Relaxed surfaces of K2SbOF5 (P21/m)

Miller indices refer to the conventional cell with roughly a = 10.3 Å, b = 5.7 Å, c = 4.7 Å, beta = 90.4°. A slab's termination, or an adsorbate's site, needn't be the most stable one. Unless it was free, the lattice is the bulk crystal's, which may come from another functional.

A (10-1) slab (30 F, 12 K, 6 O and 6 Sb atoms), relaxed in r2SCAN with the first 22 atoms held:
54
Lattice="5.7504 0 0 0 11.2886 0 0 0 28.74" pbc="T T F"
F 0.02 6.282 12.041
F 2.855 6.282 12.041
F 2.895 10.848 12.438
F 5.731 10.848 12.438
K 4.313 4.07 12.729
F 1.438 4.383 13.095
Sb 1.438 6.317 13.372
O 1.438 8.143 13.538
K 4.313 8.549 13.862
F 2.94 1.962 14.064
F 5.686 1.962 14.064
F 0.064 5.827 14.676
F 2.811 5.827 14.676
K 1.438 10.529 14.878
O 4.313 10.935 15.202
Sb 4.313 1.472 15.368
F 4.313 3.406 15.645
K 1.438 3.719 16.011
F 0.02 8.23 16.302
F 2.855 8.23 16.302
F 2.895 1.506 16.699
F 5.731 1.506 16.699
F 0.004 4.486 7.793
F 2.871 4.486 7.793
K 4.313 2.322 8.636
F 1.438 2.594 8.801
Sb 1.438 4.527 9.081
O 1.438 6.335 9.402
K 4.313 6.549 9.713
F 2.952 0.027 9.8
F 5.673 0.027 9.8
F 0.061 3.988 10.399
F 2.814 3.988 10.399
K 1.438 8.677 10.761
O 4.313 9.011 10.869
Sb 4.313 10.838 11.095
F 4.313 1.486 11.4
K 1.438 1.815 11.658
K 4.313 5.974 17.082
F 1.438 6.303 17.34
Sb 1.438 8.239 17.645
O 1.438 10.067 17.871
K 4.313 10.4 17.979
F 2.936 3.801 18.341
F 5.69 3.801 18.341
F 0.077 7.762 18.94
F 2.798 7.762 18.94
K 1.438 1.24 19.027
O 4.313 1.454 19.338
Sb 4.313 3.262 19.659
F 4.313 5.195 19.939
K 1.438 5.467 20.104
F 2.879 3.303 20.947
F 5.746 3.303 20.947

A (001) slab (30 F, 12 K, 6 O and 6 Sb atoms), relaxed in r2SCAN:
54
Lattice="5.7504 0 0 0 10.2672 0 0 0 27.868" pbc="T T F"
K 4.313 0.789 8.023
F 0.065 3.062 8.03
F 2.81 3.062 8.03
K 1.438 5.868 8.063
F 2.955 8.598 8.156
F 5.67 8.598 8.156
O 4.313 6.041 8.28
F 1.438 0.896 8.359
Sb 4.313 7.641 9.168
Sb 1.438 2.589 9.311
O 1.438 4.195 10.204
F 4.313 9.298 10.216
F 0.043 1.66 10.332
F 2.832 1.66 10.332
F 2.88 7.136 10.4
F 5.746 7.136 10.4
K 4.313 4.422 10.706
K 1.438 9.431 10.656
K 4.313 0.852 12.53
K 1.438 5.811 12.468
F 0.023 3.158 12.807
F 2.852 3.158 12.807
O 4.313 6.064 12.918
F 2.939 8.647 12.865
F 5.687 8.647 12.865
F 1.438 0.988 12.961
Sb 4.313 7.651 13.837
Sb 1.438 2.623 14.031
O 1.438 4.21 14.95
F 4.313 9.286 14.907
F 0.064 1.627 15.003
F 2.812 1.627 15.003
F 2.898 7.116 15.061
F 5.727 7.116 15.061
K 1.438 9.423 15.338
K 4.313 4.464 15.399
K 4.313 0.844 17.212
K 1.438 5.852 17.162
F 0.005 3.138 17.468
F 2.871 3.138 17.468
F 2.919 8.614 17.536
F 5.707 8.614 17.536
F 1.438 0.976 17.652
O 4.313 6.079 17.664
Sb 4.313 7.685 18.557
Sb 1.438 2.633 18.7
F 4.313 9.379 19.509
O 1.438 4.233 19.588
F 0.08 1.676 19.712
F 2.795 1.676 19.712
K 4.313 4.406 19.805
F 2.94 7.212 19.838
F 5.686 7.212 19.838
K 1.438 9.485 19.845

A (100) slab (20 F, 8 K, 4 O and 4 Sb atoms), relaxed in r2SCAN:
36
Lattice="4.6846 0 0 0 5.7504 0 0 0 34.4105" pbc="T T F"
F 3.704 1.438 7.938
K 3.212 4.313 7.995
F 1.048 0.01 8.56
F 1.048 2.865 8.56
Sb 0.128 1.438 9.528
F 3.585 0.034 10.122
F 3.585 2.841 10.122
O 1.064 1.438 11.104
K 1.45 4.313 11.416
K 3.241 1.438 12.727
O 3.669 4.313 13.003
F 1.12 2.895 14.062
F 1.12 5.73 14.062
Sb 4.581 4.313 14.593
F 3.603 2.939 15.583
F 3.603 5.686 15.583
F 0.959 4.313 16.23
K 1.421 1.438 16.357
K 3.264 4.313 18.054
F 3.725 1.438 18.18
F 1.081 0.064 18.828
F 1.081 2.811 18.828
Sb 0.103 1.438 19.818
F 3.565 0.02 20.349
F 3.565 2.855 20.349
O 1.016 1.438 21.408
K 1.444 4.313 21.683
K 3.235 1.438 22.995
O 3.62 4.313 23.307
F 1.1 2.91 24.288
F 1.1 5.716 24.288
Sb 4.557 4.313 24.882
F 3.636 2.885 25.851
F 3.636 5.74 25.851
K 1.472 1.438 26.416
F 0.981 4.313 26.473

A (20-1) slab (40 F, 16 K, 8 O and 8 Sb atoms), relaxed in r2SCAN:
72
Lattice="5.7504 0 0 0 13.9048 0 0 0 28.7938" pbc="T T F"
F 2.882 11.986 7.82
F 5.744 11.986 7.82
F 0.009 4.771 7.957
F 2.866 4.771 7.957
F 4.313 13.835 8.92
O 1.438 7.035 8.951
K 1.438 0.161 9.128
Sb 4.313 11.882 9.098
Sb 1.438 5.214 9.169
K 4.313 7.423 9.154
K 4.313 3.005 9.432
O 4.313 10.06 9.389
F 1.438 3.251 9.458
K 1.438 9.763 9.476
F 2.932 12.231 10.451
F 5.694 12.231 10.451
F 0.074 5.083 10.593
F 2.802 5.083 10.593
F 2.937 1.209 11.218
F 5.689 1.209 11.218
F 0 7.905 11.498
F 2.875 7.905 11.498
F 4.313 3.079 12.256
O 1.438 10.113 12.336
K 1.438 3.508 12.514
K 4.313 10.617 12.465
Sb 4.313 1.153 12.608
Sb 1.438 8.324 12.741
K 4.313 5.977 12.768
K 1.438 12.784 12.867
F 1.438 6.395 13.037
O 4.313 13.276 13.038
F 2.895 1.61 13.857
F 5.731 1.61 13.857
F 0.074 8.247 14.139
F 2.801 8.247 14.139
F 2.95 4.39 14.655
F 5.676 4.39 14.655
F 0.02 11.026 14.937
F 2.856 11.026 14.937
F 4.313 6.241 15.756
O 1.438 13.266 15.756
K 4.313 13.757 15.926
K 1.438 6.659 16.026
Sb 4.313 4.313 16.053
Sb 1.438 11.484 16.186
K 1.438 2.02 16.329
K 4.313 9.129 16.28
O 4.313 2.524 16.458
F 1.438 9.558 16.538
F 0 4.732 17.296
F 2.875 4.732 17.296
F 0.061 11.427 17.576
F 2.814 11.427 17.576
F 2.949 7.554 18.201
F 5.677 7.554 18.201
F 0.056 0.406 18.343
F 2.819 0.406 18.343
K 4.313 2.874 19.318
F 4.313 9.386 19.336
O 1.438 2.577 19.405
K 1.438 9.631 19.362
K 1.438 5.213 19.64
Sb 4.313 7.423 19.625
Sb 1.438 0.755 19.696
K 4.313 12.475 19.665
O 4.313 5.601 19.842
F 1.438 12.707 19.874
F 2.884 7.866 20.837
F 5.742 7.866 20.837
F 0.007 0.651 20.974
F 2.868 0.651 20.974
